Relaxed crystal structures

In3Al2N5 (R3m), relaxed in r2SCAN:
{"group": "R3m", "cell": {"a": 3.36, "c": 41.315}, "sites": [["In", "3a", 0, 0, 0], ["In", "3a", 0, 0, 0.1441], ["In", "3a", 0, 0, 0.4053], ["Al", "3a", 0, 0, 0.2684], ["Al", "3a", 0, 0, 0.8769], ["N", "3a", 0, 0, 0.0521], ["N", "3a", 0, 0, 0.1973], ["N", "3a", 0, 0, 0.3136], ["N", "3a", 0, 0, 0.4574], ["N", "3a", 0, 0, 0.9222]]}

In3Al2N5 (Cmc21), relaxed in r2SCAN:
{"group": "Cmc2_1", "cell": {"a": 16.793, "b": 5.833, "c": 5.41}, "sites": [["In", "4a", 0, 0.3259, 0], ["Al", "8b", 0.0964, 0.8404, 0.0018], ["In", "8b", 0.1974, 0.3247, -0.0018], ["N", "4a", 0, 0.311, 0.4056], ["N", "8b", 0.0989, 0.8667, 0.3516], ["N", "8b", 0.1884, 0.3188, 0.3979]]}

In3Al2N5 (Pna21), relaxed in r2SCAN:
{"group": "Pna2_1", "cell": {"a": 5.726, "b": 17.204, "c": 5.543}, "sites": [["Al", "4a", 0.1234, 0.2771, 0.1107], ["In", "4a", 0.6024, 0.3658, -0.0267], ["In", "4a", 0.1246, 0.4649, 0.0236], ["Al", "4a", 0.6034, 0.5554, 0], ["In", "4a", 0.0982, 0.6687, 0.0501], ["N", "4a", -0.102, 0.2239, 0.3312], ["N", "4a", 0.5373, 0.35, 0.3833], ["N", "4a", 0.0823, 0.4376, 0.4126], ["N", "4a", 0.5385, 0.5274, 0.3275], ["N", "4a", 0.0001, 0.6452, 0.4203]]}

In3Al2N5 (Pna21), relaxed in r2SCAN:
{"group": "Pna2_1", "cell": {"a": 5.813, "b": 16.844, "c": 5.407}, "sites": [["In", "4a", 0.3449, 0.2966, 0], ["Al", "4a", 0.83, 0.3978, 0.0024], ["In", "4a", 0.3285, 0.503, 0], ["In", "4a", 0.8413, 0.6049, -0.0007], ["Al", "4a", 0.3253, 0.7006, 0.0019], ["N", "4a", 0.3583, 0.2897, 0.4045], ["N", "4a", 0.8125, 0.3887, 0.3516], ["N", "4a", 0.3139, 0.5072, 0.4006], ["N", "4a", 0.8605, 0.6018, 0.4005], ["N", "4a", 0.314, 0.6904, 0.3519]]}

In3Al2N5 (C2), relaxed in r2SCAN:
{"group": "C2", "cell": {"a": 10.471, "b": 4.752, "c": 7.425, "beta": 134.15}, "sites": [["In", "2a", 0, 0, 0], ["In", "4c", 0.408, 0.0017, 0.2116], ["Al", "4c", 0.8023, 0.0005, 0.407], ["N", "4c", 0.2098, 0.2811, 0.1264], ["N", "4c", 0.6297, 0.2532, 0.3354], ["N", "2b", 0, 0.1978, 0.5]]}

In3Al2N5 (P21), relaxed in r2SCAN:
{"group": "P2_1", "cell": {"a": 5.814, "b": 5.407, "c": 16.845, "beta": 90.09}, "sites": [["In", "2a", 0.0932, -0.0017, 0.5484], ["In", "2a", 0.595, 0, 0.6453], ["Al", "2a", 0.0803, 0.0024, 0.7443], ["In", "2a", 0.5786, -0.0002, 0.8517], ["In", "2a", 0.093, -0.0001, 0.9499], ["Al", "2a", 0.5794, 0.0028, 0.0488], ["In", "2a", 0.0783, 0, 0.1557], ["In", "2a", 0.5909, -0.0007, 0.2561], ["Al", "2a", 0.0751, 0.0016, 0.3533], ["Al", "2a", 0.5757, 0.0008, 0.4504], ["N", "2a", 0.1069, 0.4039, 0.5575], ["N", "2a", 0.608, 0.4043, 0.6386], ["N", "2a", 0.0632, 0.3519, 0.7361], ["N", "2a", 0.5647, 0.4007, 0.8562], ["N", "2a", 0.1118, 0.3999, 0.949], ["N", "2a", 0.564, 0.352, 0.0397], ["N", "2a", 0.0654, 0.4, 0.1614], ["N", "2a", 0.6103, 0.4005, 0.2533], ["N", "2a", 0.0625, 0.3524, 0.3445], ["N", "2a", 0.5624, 0.3508, 0.4605]]}

In3Al2N5 (P3), relaxed in r2SCAN:
{"group": "P3", "cell": {"a": 6.157, "c": 32.962}, "sites": [["N", "1a", 0, 0, 0], ["N", "3d", 0.4838, 0.0005, -0.0001], ["Al", "1b", "1/3", "2/3", 0.0159], ["Al", "3d", 0.8479, 0.6693, 0.0169], ["N", "1b", "1/3", "2/3", 0.0745], ["N", "3d", 0.8403, 0.6672, 0.076], ["Al", "1a", 0, 0, 0.0922], ["Al", "3d", 0.4929, -0.0022, 0.0916], ["N", "1a", 0, 0, 0.1539], ["N", "3d", 0.4897, -0.0031, 0.1498], ["Al", "1b", "1/3", "2/3", 0.1687], ["Al", "3d", 0.8378, 0.6567, 0.1665], ["N", "1b", "1/3", "2/3", 0.2272], ["N", "3d", 0.8574, 0.659, 0.2249], ["Al", "1a", 0, 0, 0.228], ["Al", "3d", 0.4612, -0.0031, 0.2455], ["N", "3d", 0.3488, -0.0031, 0.3014], ["In", "3d", 0.6764, 0.0006, 0.3258], ["N", "3d", 0.6701, 0.0005, 0.3908], ["In", "3d", 0.3349, -0.0003, 0.4126], ["N", "3d", 0.3339, -0.0001, 0.4778], ["In", "3d", 0.667, 0, 0.4996], ["N", "3d", 0.6668, 0, 0.5649], ["In", "3d", 0.3334, 0, 0.5866], ["N", "3d", 0.3334, 0, 0.6519], ["In", "3d", 0.6668, 0, 0.6736], ["N", "3d", 0.6669, 0, 0.7389], ["In", "3d", 0.3337, 0, 0.7606], ["N", "3d", 0.3346, -0.0002, 0.8258], ["In", "3d", 0.6687, 0.0003, 0.8476], ["N", "3d", 0.6719, 0.0012, 0.9129], ["In", "3d", 0.3366, -0.0028, 0.9355]]}

In3Al2N5 (P21), relaxed in r2SCAN:
{"group": "P2_1", "cell": {"a": 5.778, "b": 5.44, "c": 8.914, "beta": 108.94}, "sites": [["Al", "2a", 0.9277, 0.0046, 0.7051], ["Al", "2a", 0.5256, 0, 0.9003], ["In", "2a", 0.1385, 0.0007, 0.0911], ["In", "2a", 0.7378, 0.0012, 0.2916], ["In", "2a", 0.3319, 0.0003, 0.5086], ["N", "2a", 0.9194, 0.3497, 0.7028], ["N", "2a", 0.5225, 0.3491, 0.9205], ["N", "2a", 0.1678, 0.4001, 0.1192], ["N", "2a", 0.7467, 0.4015, 0.2767], ["N", "2a", 0.3052, 0.3962, 0.4852]]}
